Relaxed structures from a DFT study of Co on W's site in free-standing monolayer 2H-WS2

They can include metastable forms and reference structures, such as a clean host or a free molecule. Learned potentials proposed many of the starting structures, and made any amorphous part.

A slab (CoS72W35, charge -1, net moment 2 μB), relaxed in r2SCAN+rVV10:
108
Lattice="19.0199 0 0 -9.5099 16.4717 0 0 0 19" pbc="T T F"
S 3.19 1.841 7.783
S 6.361 1.832 7.825
S 0.003 1.892 7.77
S -1.598 4.596 7.826
S 1.592 4.624 7.797
S 4.767 4.592 7.825
S -0.003 7.338 7.838
S 3.177 7.34 7.841
S -1.583 10.066 7.849
S -6.328 12.789 7.827
S -3.155 12.799 7.838
S -7.869 15.527 7.77
S -4.708 15.537 7.797
S -1.564 15.552 7.842
S 9.527 1.829 7.859
S 12.691 1.819 7.89
S 15.844 1.766 7.92
S 7.937 4.582 7.852
S 11.102 4.572 7.871
S 14.265 4.558 7.876
S -3.177 7.321 7.855
S 6.348 7.334 7.859
S 9.512 7.328 7.871
S 12.677 7.318 7.868
S -4.757 10.059 7.855
S 1.59 10.076 7.856
S 4.759 10.081 7.875
S 7.921 10.08 7.89
S 11.08 10.073 7.876
S 0.012 12.81 7.856
S 3.182 12.818 7.891
S 6.352 12.844 7.945
S 9.452 12.837 7.92
S 4.79 15.55 7.945
S 1.6 15.552 7.875
S 8.09 15.651 8.166
Co 0.417 0.24 9.157
W 1.58 2.784 9.326
W -6.308 16.446 9.326
W 4.759 2.747 9.367
W 7.928 2.745 9.406
W 11.097 2.744 9.436
W -1.604 2.782 9.395
W -3.165 5.494 9.419
W 0.005 5.499 9.386
W 3.172 5.497 9.387
W 6.342 5.492 9.406
W 9.513 5.492 9.426
W 12.684 5.49 9.433
W -4.754 8.236 9.423
W -1.586 8.238 9.41
W 1.584 8.239 9.407
W 4.754 8.236 9.421
W 7.925 8.238 9.436
W 11.097 8.238 9.433
W -6.334 10.983 9.419
W -3.168 10.978 9.41
W -0.002 10.979 9.417
W 3.163 10.977 9.438
W -7.903 13.691 9.395
W -4.744 13.726 9.386
W -1.582 13.723 9.407
W 1.578 13.721 9.438
W -3.163 16.469 9.387
W 0 16.469 9.421
W 14.269 2.738 9.456
W 6.328 10.974 9.46
W 9.507 10.987 9.456
W 4.738 13.716 9.495
W 3.159 16.464 9.46
W 7.898 13.719 9.576
W 6.32 16.45 9.577
S 0 1.721 10.788
S -8.019 15.611 10.788
S 3.15 1.818 10.892
S 6.325 1.829 10.948
S 1.584 4.56 10.938
S 4.747 4.562 10.948
S -4.768 15.562 10.938
S 9.498 1.829 10.983
S 12.672 1.834 11.013
S 15.876 1.859 11.032
S -1.56 4.587 10.97
S 7.918 4.571 10.974
S 11.094 4.577 10.993
S 14.274 4.586 10.997
S -3.163 7.323 10.981
S 0.002 7.316 10.963
S 3.164 7.309 10.968
S 6.334 7.31 10.983
S 9.512 7.318 10.993
S 12.685 7.323 10.992
S 4.738 10.045 11.003
S -4.749 10.07 10.981
S -1.588 10.064 10.976
S 1.572 10.054 10.984
S 7.925 10.056 11.013
S 11.109 10.068 10.997
S -6.317 12.826 10.97
S -3.173 12.815 10.963
S -0.017 12.805 10.984
S 3.134 12.79 11.02
S 9.548 12.818 11.032
S -1.598 15.556 10.968
S 1.559 15.551 11.003
S 6.292 12.76 11.069
S 4.687 15.539 11.069
S 7.751 15.456 11.23

A slab (CoS72W35, charge -1, net moment 6 μB), relaxed in r2SCAN+rVV10:
108
Lattice="19.0199 0 0 -9.5099 16.4717 0 0 0 19" pbc="T T F"
S 3.163 1.826 7.944
S 6.341 1.828 7.937
S 9.509 1.829 7.937
S 12.679 1.828 7.938
S -1.584 4.606 7.922
S 1.586 4.593 7.931
S 4.753 4.575 7.94
S 7.924 4.575 7.938
S 11.095 4.574 7.939
S 14.265 4.576 7.938
S -3.17 7.326 7.937
S 0.001 7.33 7.937
S 3.17 7.325 7.936
S 6.34 7.32 7.938
S 9.509 7.32 7.938
S 12.68 7.321 7.937
S -4.75 10.063 7.936
S -1.582 10.066 7.935
S 1.584 10.066 7.935
S 4.75 10.062 7.936
S 7.924 10.066 7.939
S 11.096 10.065 7.937
S -6.323 12.798 7.934
S -3.16 12.804 7.935
S 0 12.807 7.935
S 3.162 12.804 7.937
S 6.325 12.8 7.931
S 9.509 12.817 7.944
S -7.883 15.532 7.936
S -4.736 15.546 7.934
S 4.728 15.539 7.922
S -1.581 15.552 7.936
S 1.579 15.552 7.937
S -0.004 1.835 7.969
S 15.862 1.822 7.956
S 7.917 15.556 7.968
W 4.755 2.741 9.5
W 7.925 2.743 9.5
W 11.094 2.742 9.5
W 14.264 2.745 9.5
W -1.588 2.811 9.5
W 1.594 2.779 9.5
W -3.169 5.498 9.5
W 0 5.501 9.5
W 3.167 5.5 9.5
W 6.339 5.491 9.5
W 9.51 5.49 9.5
W 12.681 5.492 9.5
W -4.754 8.236 9.5
W -1.584 8.242 9.5
W 1.586 8.24 9.5
W 4.754 8.236 9.5
W 7.924 8.235 9.5
W 11.096 8.235 9.5
W -6.332 10.974 9.5
W -3.164 10.978 9.5
W 0.001 10.98 9.5
W 3.166 10.976 9.5
W 6.329 10.977 9.5
W 9.512 10.982 9.5
W -7.901 13.704 9.5
W -4.739 13.716 9.5
W -1.58 13.722 9.5
W 1.579 13.721 9.5
W 4.744 13.72 9.5
W 7.9 13.7 9.5
Co -9.421 16.419 9.5
W 6.281 16.439 9.5
W -6.309 16.46 9.5
W -3.161 16.467 9.5
W -0.001 16.469 9.5
W 3.163 16.465 9.5
S -0.004 1.835 11.032
S 15.862 1.822 11.044
S 7.917 15.556 11.032
S 3.163 1.826 11.056
S 6.341 1.828 11.063
S 9.509 1.828 11.062
S 12.679 1.828 11.062
S -1.585 4.606 11.078
S 1.586 4.593 11.069
S 4.753 4.575 11.06
S 7.924 4.575 11.062
S 11.095 4.574 11.061
S 14.265 4.576 11.062
S -3.17 7.326 11.063
S 0.001 7.33 11.063
S 3.17 7.325 11.064
S 6.34 7.32 11.062
S 9.509 7.32 11.062
S 12.68 7.321 11.062
S -4.75 10.063 11.064
S -1.582 10.066 11.065
S 1.584 10.066 11.064
S 4.75 10.062 11.064
S 7.924 10.066 11.06
S 11.096 10.065 11.062
S -6.323 12.798 11.065
S -3.16 12.804 11.065
S 0 12.807 11.065
S 3.162 12.804 11.063
S 6.325 12.8 11.069
S 9.509 12.817 11.056
S -7.883 15.532 11.064
S -4.736 15.546 11.066
S 4.728 15.539 11.077
S -1.581 15.552 11.064
S 1.579 15.552 11.062

A slab (CoS72W35, charge -1, net moment 4 μB), relaxed in HSE06:
108
Lattice="18.9535 0 0 -9.4768 16.4142 0 0 0 19" pbc="T T F"
S 3.164 1.83 7.943
S 6.324 1.825 7.943
S 9.486 1.822 7.944
S 12.655 1.818 7.945
S 14.23 4.546 7.945
S -1.573 4.598 7.941
S 1.593 4.599 7.937
S 4.745 4.565 7.943
S 7.906 4.557 7.944
S 11.068 4.553 7.946
S -3.159 7.304 7.943
S 0.001 7.316 7.94
S 3.162 7.307 7.939
S 6.322 7.293 7.943
S 9.483 7.289 7.943
S 12.642 7.288 7.944
S -4.74 10.033 7.942
S -1.584 10.037 7.941
S 1.573 10.034 7.941
S 4.729 10.022 7.939
S 7.896 10.022 7.942
S 11.058 10.025 7.943
S 6.289 12.735 7.936
S -6.32 12.766 7.942
S -3.162 12.768 7.941
S -0.008 12.767 7.941
S 3.141 12.755 7.939
S 9.474 12.76 7.944
S -4.74 15.505 7.943
S -1.582 15.503 7.942
S 1.571 15.498 7.943
S 4.707 15.477 7.94
S 15.848 1.792 7.967
S 0.018 1.892 7.956
S -7.913 15.511 7.965
S 7.846 15.452 7.955
W 3.162 0.008 9.499
W 6.319 -0.001 9.5
Co 18.892 0.036 9.5
W 4.745 2.74 9.5
W 7.906 2.734 9.501
W 11.07 2.729 9.502
W 14.242 2.72 9.502
W -1.52 2.789 9.501
W 1.613 2.786 9.5
W -3.157 5.482 9.502
W 0.007 5.502 9.501
W 3.168 5.492 9.5
W 6.325 5.471 9.5
W 9.485 5.466 9.501
W 12.649 5.463 9.502
W -4.738 8.21 9.501
W -1.579 8.219 9.501
W 1.58 8.217 9.501
W 4.738 8.207 9.5
W 7.901 8.201 9.5
W 11.062 8.201 9.501
W -6.317 10.942 9.5
W -3.161 10.946 9.5
W -0.006 10.946 9.501
W 3.15 10.937 9.5
W 6.304 10.924 9.5
W 9.476 10.935 9.499
W 7.868 13.624 9.499
W -4.739 13.679 9.499
W -1.584 13.679 9.5
W 1.569 13.672 9.501
W 4.714 13.657 9.5
W 11.053 13.672 9.499
W 6.301 16.336 9.501
W -0.003 16.412 9.501
W 3.15 16.407 9.502
S 15.849 1.792 11.036
S 0.019 1.891 11.045
S -7.912 15.51 11.033
S 7.847 15.451 11.045
S 3.164 1.829 11.056
S 6.323 1.825 11.057
S 9.485 1.822 11.059
S 12.655 1.818 11.059
S 14.23 4.546 11.059
S -1.573 4.598 11.062
S 1.593 4.598 11.064
S 4.745 4.565 11.058
S 7.905 4.557 11.058
S 11.067 4.553 11.058
S -3.159 7.305 11.06
S 0.002 7.316 11.062
S 3.162 7.307 11.061
S 6.322 7.293 11.058
S 9.483 7.29 11.058
S 12.641 7.289 11.059
S -4.74 10.034 11.059
S -1.584 10.038 11.06
S 1.573 10.035 11.06
S 4.73 10.022 11.061
S 7.896 10.023 11.057
S 11.058 10.026 11.057
S 6.29 12.735 11.064
S -6.32 12.767 11.056
S -3.163 12.769 11.058
S -0.009 12.767 11.06
S 3.142 12.755 11.062
S 9.475 12.761 11.055
S -4.74 15.504 11.056
S -1.583 15.502 11.059
S 1.571 15.497 11.059
S 4.708 15.477 11.062

A slab (CoS72W35, charge -1, net moment 2 μB), relaxed in HSE06:
108
Lattice="18.9535 0 0 -9.4768 16.4142 0 0 0 19" pbc="T T F"
S 3.179 1.835 7.792
S 6.339 1.826 7.835
S -0.002 1.897 7.777
S -1.594 4.59 7.835
S 1.588 4.611 7.808
S 4.751 4.577 7.835
S -0.001 7.316 7.847
S -6.298 12.739 7.834
S -3.141 12.755 7.847
S -7.835 15.464 7.777
S -4.69 15.483 7.808
S 9.493 1.824 7.868
S 12.647 1.814 7.898
S 15.79 1.76 7.932
S 14.214 4.544 7.884
S 7.91 4.566 7.86
S 11.064 4.557 7.879
S -3.165 7.299 7.864
S 3.167 7.316 7.851
S 6.326 7.309 7.868
S 9.479 7.302 7.879
S 12.633 7.293 7.877
S -4.738 10.023 7.864
S -1.576 10.033 7.858
S 1.585 10.042 7.866
S 4.742 10.045 7.884
S 7.895 10.045 7.898
S 11.043 10.038 7.884
S 0.013 12.766 7.866
S 3.17 12.773 7.899
S 9.419 12.794 7.931
S -1.557 15.498 7.851
S 1.594 15.499 7.884
S 6.327 12.796 7.951
S 4.769 15.495 7.951
S 8.045 15.588 8.166
Co 0.422 0.243 9.165
W 1.577 2.774 9.331
W -6.285 16.393 9.331
W 9.477 -0.001 9.425
W 4.743 2.738 9.373
W 7.9 2.736 9.411
W 11.058 2.735 9.44
W -1.593 2.783 9.397
W -3.156 5.479 9.424
W 0.005 5.485 9.391
W 3.162 5.481 9.392
W 6.32 5.474 9.411
W 9.48 5.473 9.43
W 12.639 5.472 9.437
W -4.736 8.208 9.428
W -1.579 8.211 9.415
W 1.58 8.212 9.413
W 4.737 8.208 9.425
W 7.898 8.209 9.44
W 11.059 8.21 9.437
W -6.309 10.942 9.424
W -3.155 10.94 9.415
W -0.001 10.942 9.422
W 3.152 10.939 9.442
W -7.863 13.643 9.397
W -4.724 13.676 9.391
W -1.575 13.676 9.412
W 1.573 13.674 9.442
W -3.149 16.412 9.392
W 14.219 2.732 9.46
W 6.307 10.935 9.464
W 9.475 10.948 9.46
W 4.72 13.667 9.497
W 3.146 16.408 9.464
W 7.863 13.667 9.577
W 6.291 16.39 9.577
S -0.003 1.726 10.792
S -7.983 15.548 10.792
S 3.139 1.812 10.894
S 6.303 1.823 10.948
S 1.58 4.547 10.937
S 4.731 4.547 10.948
S -4.749 15.508 10.937
S 9.465 1.824 10.983
S 12.627 1.829 11.012
S 15.822 1.854 11.027
S -1.556 4.578 10.971
S 7.891 4.555 10.974
S 11.055 4.562 10.993
S 14.224 4.572 10.997
S -3.152 7.3 10.982
S 0.004 7.293 10.964
S 3.153 7.285 10.969
S 6.313 7.284 10.983
S 9.479 7.293 10.993
S 12.641 7.298 10.992
S -4.73 10.034 10.982
S -1.581 10.03 10.977
S 1.567 10.02 10.985
S 4.721 10.01 11.003
S 7.898 10.021 11.012
S 11.071 10.032 10.997
S 3.123 12.746 11.02
S -6.29 12.777 10.971
S -3.159 12.771 10.964
S -0.015 12.761 10.985
S 9.517 12.774 11.027
S -1.591 15.502 10.969
S 1.553 15.498 11.003
S 6.266 12.714 11.068
S 4.667 15.483 11.068
S 7.717 15.398 11.223

A slab (CoS72W35, charge -1, net moment 4 μB), relaxed in HSE06:
108
Lattice="18.9535 0 0 -9.4768 16.4142 0 0 0 19" pbc="T T F"
S 3.182 1.837 7.937
S 6.33 1.826 7.943
S 9.483 1.824 7.942
S 12.64 1.82 7.943
S -1.57 4.57 7.933
S 1.584 4.568 7.935
S 4.746 4.569 7.943
S 7.904 4.563 7.943
S 11.062 4.56 7.943
S 14.222 4.556 7.944
S -3.157 7.295 7.943
S 0.001 7.298 7.942
S 3.159 7.297 7.941
S 6.321 7.3 7.943
S 9.481 7.3 7.943
S 12.639 7.297 7.942
S -4.737 10.032 7.943
S -1.581 10.03 7.941
S 1.573 10.028 7.941
S 4.73 10.025 7.941
S 7.896 10.036 7.943
S 11.057 10.038 7.943
S -6.303 12.768 7.932
S -3.155 12.765 7.942
S -0.005 12.763 7.94
S 3.143 12.757 7.94
S 6.289 12.751 7.934
S -4.73 15.502 7.934
S -1.578 15.501 7.94
S 1.571 15.497 7.941
S 4.711 15.485 7.935
S 0.012 1.783 8.003
S 15.808 1.808 7.954
S 9.47 12.786 7.953
S -7.926 15.529 7.998
S 7.873 15.488 7.972
W 3.202 0.025 9.5
W 9.475 -0.001 9.5
Co 0.143 0.082 9.499
W 4.753 2.744 9.5
W 7.907 2.739 9.5
W 11.062 2.735 9.5
W 14.221 2.731 9.5
W -1.58 2.769 9.501
W 1.623 2.76 9.499
W -3.152 5.472 9.5
W 0.004 5.476 9.5
W 3.16 5.478 9.5
W 6.325 5.478 9.5
W 9.483 5.475 9.5
W 12.642 5.472 9.5
W -4.736 8.208 9.5
W -1.579 8.209 9.5
W 1.579 8.208 9.5
W 4.736 8.206 9.5
W 7.899 8.212 9.5
W 11.06 8.212 9.5
W -6.314 10.949 9.5
W -3.157 10.942 9.5
W -0.004 10.94 9.5
W 3.149 10.936 9.5
W 6.305 10.936 9.5
W 9.476 10.95 9.5
W -7.868 13.661 9.499
W -4.732 13.679 9.5
W -1.578 13.678 9.5
W 1.569 13.673 9.5
W 4.717 13.666 9.5
W 7.852 13.653 9.5
W -3.153 16.411 9.499
W 3.147 16.406 9.5
W 6.273 16.387 9.501
S 0.01 1.785 11.001
S 15.808 1.809 11.048
S 9.471 12.786 11.046
S -7.927 15.534 10.996
S 7.874 15.488 11.029
S 3.182 1.837 11.062
S 6.33 1.826 11.056
S 9.482 1.824 11.057
S 12.639 1.82 11.057
S -1.57 4.571 11.068
S 1.584 4.566 11.065
S 4.747 4.568 11.057
S 7.904 4.563 11.057
S 11.062 4.56 11.056
S 14.221 4.557 11.057
S -3.158 7.296 11.058
S 0.001 7.298 11.058
S 3.159 7.297 11.06
S 6.321 7.3 11.058
S 9.481 7.3 11.056
S 12.638 7.297 11.058
S -4.737 10.032 11.057
S -1.581 10.03 11.059
S 1.573 10.028 11.06
S 4.73 10.026 11.059
S 7.896 10.036 11.057
S 11.057 10.038 11.057
S -6.303 12.769 11.068
S -3.155 12.766 11.058
S -0.005 12.763 11.059
S 3.143 12.757 11.06
S 6.289 12.751 11.066
S -4.729 15.502 11.064
S -1.578 15.501 11.059
S 1.57 15.497 11.059
S 4.71 15.485 11.066

A slab (CoS72W35, charge -1, net moment 6 μB), relaxed in HSE06:
108
Lattice="18.9535 0 0 -9.4768 16.4142 0 0 0 19" pbc="T T F"
S 6.319 1.823 7.942
S 9.476 1.824 7.942
S 12.634 1.823 7.942
S -1.581 4.596 7.928
S 1.582 4.588 7.933
S 4.737 4.559 7.944
S 7.897 4.559 7.943
S 11.056 4.559 7.944
S 14.215 4.561 7.942
S -3.159 7.303 7.941
S 0.001 7.308 7.941
S 3.16 7.302 7.94
S 6.318 7.295 7.942
S 9.476 7.295 7.943
S 12.635 7.296 7.942
S -4.731 10.026 7.941
S -1.576 10.032 7.939
S 1.578 10.032 7.94
S 4.733 10.026 7.94
S 7.897 10.032 7.944
S 11.057 10.03 7.942
S -6.292 12.747 7.938
S -3.145 12.759 7.939
S 0.001 12.763 7.939
S 3.148 12.759 7.941
S 6.295 12.75 7.934
S -7.835 15.466 7.935
S -4.709 15.489 7.938
S -1.572 15.498 7.941
S 1.572 15.498 7.941
S 4.706 15.485 7.928
S 3.149 1.818 7.954
S 15.806 1.817 7.962
S -0.002 1.854 7.964
S 9.477 12.778 7.953
S 7.869 15.489 7.964
W 9.477 -0.002 9.5
W 4.739 2.733 9.5
W 7.897 2.735 9.5
W 11.055 2.734 9.5
W 14.212 2.737 9.5
W -1.584 2.808 9.5
W 1.588 2.787 9.5
W -3.16 5.484 9.5
W -0.001 5.489 9.5
W 3.159 5.485 9.5
W 6.317 5.472 9.5
W 9.476 5.472 9.5
W 12.636 5.473 9.5
W -4.737 8.208 9.5
W -1.579 8.215 9.5
W 1.581 8.214 9.5
W 4.738 8.207 9.5
W 7.896 8.207 9.5
W 11.057 8.207 9.5
W -6.307 10.933 9.5
W -3.151 10.939 9.5
W 0.001 10.942 9.5
W 3.154 10.938 9.5
W 6.306 10.936 9.5
W 9.479 10.944 9.5
W 7.858 13.645 9.5
W -7.857 13.654 9.5
W -4.717 13.666 9.5
W -1.572 13.674 9.5
W 1.573 13.674 9.5
W 4.723 13.67 9.5
Co -9.416 16.379 9.5
W -6.276 16.391 9.5
W -3.145 16.41 9.5
W 3.148 16.408 9.5
W 6.253 16.382 9.5
S 3.149 1.818 11.046
S 15.806 1.817 11.039
S -0.002 1.855 11.036
S 9.476 12.778 11.046
S 7.87 15.488 11.036
S 6.319 1.823 11.058
S 9.476 1.824 11.058
S 12.634 1.823 11.058
S -1.581 4.596 11.072
S 1.582 4.588 11.066
S 4.737 4.559 11.056
S 7.897 4.559 11.057
S 11.056 4.56 11.056
S 14.215 4.561 11.058
S -3.159 7.303 11.059
S 0.001 7.308 11.059
S 3.16 7.302 11.059
S 6.318 7.295 11.058
S 9.476 7.295 11.057
S 12.635 7.296 11.058
S -4.731 10.026 11.059
S -1.576 10.032 11.06
S 1.578 10.032 11.06
S 4.733 10.026 11.06
S 7.897 10.032 11.056
S 11.058 10.03 11.058
S -6.292 12.747 11.062
S -3.145 12.759 11.061
S 0.001 12.763 11.061
S 3.148 12.759 11.059
S 6.295 12.75 11.066
S -7.834 15.466 11.065
S -4.709 15.489 11.062
S -1.572 15.498 11.059
S 1.572 15.498 11.059
S 4.706 15.485 11.072

A slab (CoS72W35, charge -1, net moment 2 μB), relaxed in HSE06:
108
Lattice="18.9535 0 0 -9.4768 16.4142 0 0 0 19" pbc="T T F"
S 3.161 1.827 7.945
S 6.322 1.824 7.946
S 9.482 1.822 7.946
S 12.65 1.821 7.947
S 0.012 1.909 7.942
S -1.578 4.603 7.94
S 1.591 4.597 7.941
S 4.744 4.563 7.945
S 7.903 4.557 7.946
S 11.064 4.554 7.948
S 14.226 4.551 7.946
S -3.158 7.305 7.944
S 0.002 7.315 7.941
S 3.161 7.305 7.941
S 6.321 7.292 7.945
S 9.481 7.289 7.946
S 12.641 7.289 7.946
S -4.733 10.027 7.944
S -1.58 10.036 7.942
S 1.574 10.034 7.942
S 4.729 10.02 7.941
S 7.898 10.023 7.944
S 11.06 10.024 7.944
S -6.297 12.75 7.936
S 6.281 12.732 7.931
S -3.154 12.765 7.943
S -0.005 12.766 7.942
S 3.141 12.756 7.94
S -4.736 15.501 7.945
S -1.58 15.502 7.944
S 1.571 15.499 7.944
S 4.709 15.481 7.941
S 15.834 1.797 7.964
S 9.477 12.77 7.957
S 7.844 15.449 7.952
S -7.907 15.485 7.972
W 3.168 0.007 9.501
Co -0.052 0.126 9.498
W 4.741 2.739 9.502
W 7.903 2.734 9.504
W 11.065 2.73 9.504
W 14.236 2.727 9.503
W -1.534 2.792 9.501
W 1.601 2.78 9.501
W -3.16 5.486 9.503
W 0.004 5.503 9.502
W 3.167 5.491 9.502
W 6.323 5.47 9.503
W 9.483 5.467 9.504
W 12.645 5.465 9.504
W -4.736 8.208 9.504
W -1.578 8.218 9.503
W 1.58 8.216 9.502
W 4.738 8.205 9.502
W 7.899 8.202 9.502
W 11.061 8.201 9.503
W -6.31 10.934 9.502
W -3.156 10.943 9.503
W -0.003 10.945 9.503
W 3.151 10.937 9.502
W 6.304 10.925 9.501
W 9.479 10.934 9.501
W 7.844 13.62 9.499
W -7.857 13.655 9.5
W -4.731 13.671 9.502
W -1.579 13.678 9.503
W 1.57 13.674 9.502
W 4.715 13.658 9.5
W -3.156 16.411 9.503
W -0.003 16.412 9.503
W 3.149 16.407 9.502
W 6.293 16.354 9.5
S 15.836 1.795 11.039
S 9.476 12.771 11.044
S 7.845 15.449 11.046
S -7.909 15.485 11.028
S 3.159 1.826 11.057
S 6.32 1.823 11.059
S 9.482 1.822 11.061
S 12.651 1.819 11.059
S 0.012 1.907 11.058
S -1.577 4.601 11.065
S 1.591 4.595 11.062
S 4.743 4.563 11.06
S 7.902 4.557 11.061
S 11.064 4.554 11.061
S 14.226 4.55 11.061
S -3.158 7.305 11.062
S 0.003 7.314 11.064
S 3.161 7.305 11.063
S 6.321 7.293 11.06
S 9.481 7.291 11.06
S 12.64 7.29 11.061
S -4.734 10.029 11.062
S -1.58 10.036 11.063
S 1.575 10.034 11.063
S 4.73 10.021 11.062
S 7.897 10.025 11.059
S 11.059 10.026 11.06
S 6.282 12.733 11.069
S -6.298 12.751 11.067
S -3.155 12.766 11.062
S -0.005 12.766 11.063
S 3.142 12.756 11.062
S -4.738 15.5 11.058
S -1.581 15.502 11.062
S 1.572 15.498 11.061
S 4.711 15.48 11.061

A slab (CoS72W35, charge -2, net moment 5 μB), relaxed in r2SCAN+rVV10:
108
Lattice="19.0199 0 0 -9.5099 16.4717 0 0 0 19" pbc="T T F"
S 3.161 1.825 7.944
S 6.338 1.827 7.939
S 9.51 1.828 7.938
S 12.683 1.827 7.94
S 15.861 1.824 7.946
S -1.584 4.592 7.933
S 1.584 4.591 7.932
S 4.752 4.575 7.938
S 7.924 4.574 7.939
S 11.097 4.574 7.939
S 14.269 4.574 7.939
S -3.168 7.325 7.936
S 0 7.33 7.936
S 3.168 7.325 7.936
S 6.339 7.321 7.938
S 9.51 7.322 7.939
S 12.681 7.321 7.938
S -4.75 10.065 7.936
S -1.583 10.067 7.935
S 1.583 10.067 7.935
S 4.751 10.065 7.936
S 7.924 10.069 7.939
S 11.096 10.069 7.939
S -6.325 12.804 7.933
S -3.162 12.806 7.936
S 0 12.808 7.935
S 3.163 12.807 7.936
S 6.326 12.804 7.933
S 9.51 12.822 7.945
S -4.741 15.547 7.932
S 4.742 15.547 7.933
S -1.581 15.552 7.936
S 1.582 15.553 7.937
S 0 1.842 7.96
S -7.914 15.549 7.96
S 7.914 15.551 7.96
Co 0 -0.001 9.501
W 4.751 2.742 9.499
W 7.925 2.743 9.499
W 11.096 2.743 9.5
W 14.27 2.742 9.5
W -1.589 2.775 9.5
W 1.59 2.774 9.5
W -3.166 5.5 9.5
W 0 5.504 9.499
W 3.166 5.5 9.499
W 6.338 5.491 9.499
W 9.51 5.49 9.499
W 12.682 5.491 9.5
W -4.752 8.237 9.499
W -1.584 8.241 9.499
W 1.584 8.241 9.499
W 4.752 8.237 9.499
W 7.924 8.237 9.499
W 11.097 8.237 9.5
W -6.33 10.98 9.5
W -3.164 10.978 9.499
W 0 10.981 9.499
W 3.165 10.979 9.499
W 6.33 10.98 9.5
W 9.51 10.986 9.5
W -7.902 13.708 9.5
W -4.742 13.719 9.5
W -1.58 13.722 9.499
W 1.581 13.722 9.499
W 4.743 13.719 9.5
W 7.903 13.709 9.501
W -6.312 16.46 9.5
W -3.163 16.463 9.499
W 0 16.468 9.499
W 3.164 16.463 9.5
W 6.313 16.46 9.501
S 0 1.843 11.041
S -7.913 15.55 11.041
S 7.914 15.55 11.042
S 3.161 1.825 11.054
S 6.338 1.827 11.06
S 9.51 1.828 11.061
S 12.682 1.827 11.06
S 15.86 1.824 11.055
S -1.583 4.592 11.067
S 1.584 4.592 11.066
S 4.752 4.575 11.06
S 7.924 4.574 11.06
S 11.096 4.574 11.06
S 14.268 4.575 11.061
S -3.168 7.325 11.063
S 0 7.33 11.063
S 3.168 7.325 11.062
S 6.339 7.321 11.06
S 9.51 7.322 11.06
S 12.681 7.321 11.061
S -4.75 10.064 11.063
S -1.582 10.067 11.063
S 1.583 10.067 11.063
S 4.75 10.065 11.063
S 7.923 10.069 11.06
S 11.097 10.069 11.06
S -6.325 12.804 11.067
S -3.161 12.806 11.063
S 0 12.808 11.063
S 3.162 12.806 11.063
S 6.326 12.804 11.067
S 9.51 12.822 11.056
S -4.741 15.547 11.067
S 4.741 15.547 11.068
S -1.581 15.552 11.063
S 1.582 15.552 11.063

A slab (CoS72W35, charge -2, net moment 1 μB), relaxed in r2SCAN+rVV10:
108
Lattice="19.0199 0 0 -9.5099 16.4717 0 0 0 19" pbc="T T F"
S 7.783 15.455 7.761
S 6.306 12.762 7.915
S 9.547 12.776 7.943
S 4.703 15.538 7.917
S 6.318 1.827 8.037
S 9.499 1.826 8.001
S 12.679 1.83 7.972
S 15.889 1.856 7.96
S -1.558 4.601 8.015
S 1.586 4.582 8.047
S 4.743 4.563 8.037
S 7.917 4.566 8.01
S 11.097 4.572 7.992
S 14.279 4.581 7.989
S -3.163 7.328 8.002
S 0.002 7.327 8.02
S 3.163 7.318 8.015
S 6.331 7.305 8.001
S 9.512 7.31 7.991
S 12.688 7.317 7.992
S 4.738 10.049 7.979
S 7.918 10.042 7.97
S -4.752 10.072 8
S -1.59 10.07 8.005
S 1.571 10.061 7.998
S 11.112 10.055 7.988
S -6.33 12.826 8.005
S -3.181 12.819 8.019
S -0.018 12.809 7.997
S 3.14 12.793 7.963
S -4.784 15.563 8.042
S -1.603 15.557 8.014
S 1.564 15.551 7.982
S 3.14 1.822 8.096
S 0.009 1.776 8.19
S -8.073 15.614 8.222
W 7.933 13.688 9.416
W 6.347 16.439 9.407
W 11.101 2.738 9.548
W 14.276 2.733 9.53
W 7.923 8.228 9.548
W 3.164 10.98 9.545
W 6.325 10.974 9.523
W 9.502 10.967 9.528
W 1.58 13.721 9.545
W 4.746 13.715 9.488
W 3.168 16.461 9.524
W 4.753 2.747 9.617
W 7.926 2.74 9.576
W -1.605 2.804 9.595
W -3.162 5.501 9.565
W 0.006 5.517 9.601
W 3.173 5.511 9.599
W 6.339 5.489 9.577
W 9.514 5.485 9.557
W 12.688 5.485 9.551
W -4.753 8.238 9.559
W -1.587 8.247 9.572
W 1.584 8.249 9.576
W 4.753 8.241 9.562
W 11.099 8.228 9.55
W -6.332 10.987 9.562
W -3.172 10.981 9.571
W -0.004 10.985 9.564
W 11.083 13.646 9.582
W -4.758 13.727 9.594
W -1.586 13.725 9.573
W -3.171 16.466 9.594
W 0 16.466 9.561
W 1.577 2.815 9.665
W -6.325 16.438 9.654
Co 0.468 0.346 9.824
S 8.153 15.664 10.774
S 6.362 12.842 11.039
S 4.806 15.549 11.037
S 9.527 1.825 11.123
S 12.697 1.814 11.094
S 15.856 1.761 11.065
S 7.936 4.577 11.131
S 11.105 4.567 11.112
S 14.27 4.554 11.108
S -3.177 7.329 11.128
S 6.345 7.331 11.124
S 9.512 7.32 11.112
S 12.681 7.314 11.114
S -0.004 7.354 11.147
S 3.178 7.353 11.143
S -4.76 10.062 11.127
S -1.586 10.075 11.133
S 1.589 10.085 11.126
S 4.759 10.084 11.109
S 7.914 10.066 11.093
S 11.084 10.062 11.105
S -3.164 12.803 11.14
S 0.009 12.814 11.125
S 3.186 12.82 11.091
S 9.451 12.797 11.078
S -1.569 15.552 11.139
S 1.604 15.551 11.107
S 3.185 1.839 11.2
S 6.356 1.828 11.156
S 0.001 1.951 11.239
S -1.598 4.616 11.162
S 4.765 4.593 11.159
S 1.596 4.651 11.194
S -6.342 12.79 11.159
S -7.904 15.526 11.195
S -4.724 15.537 11.183
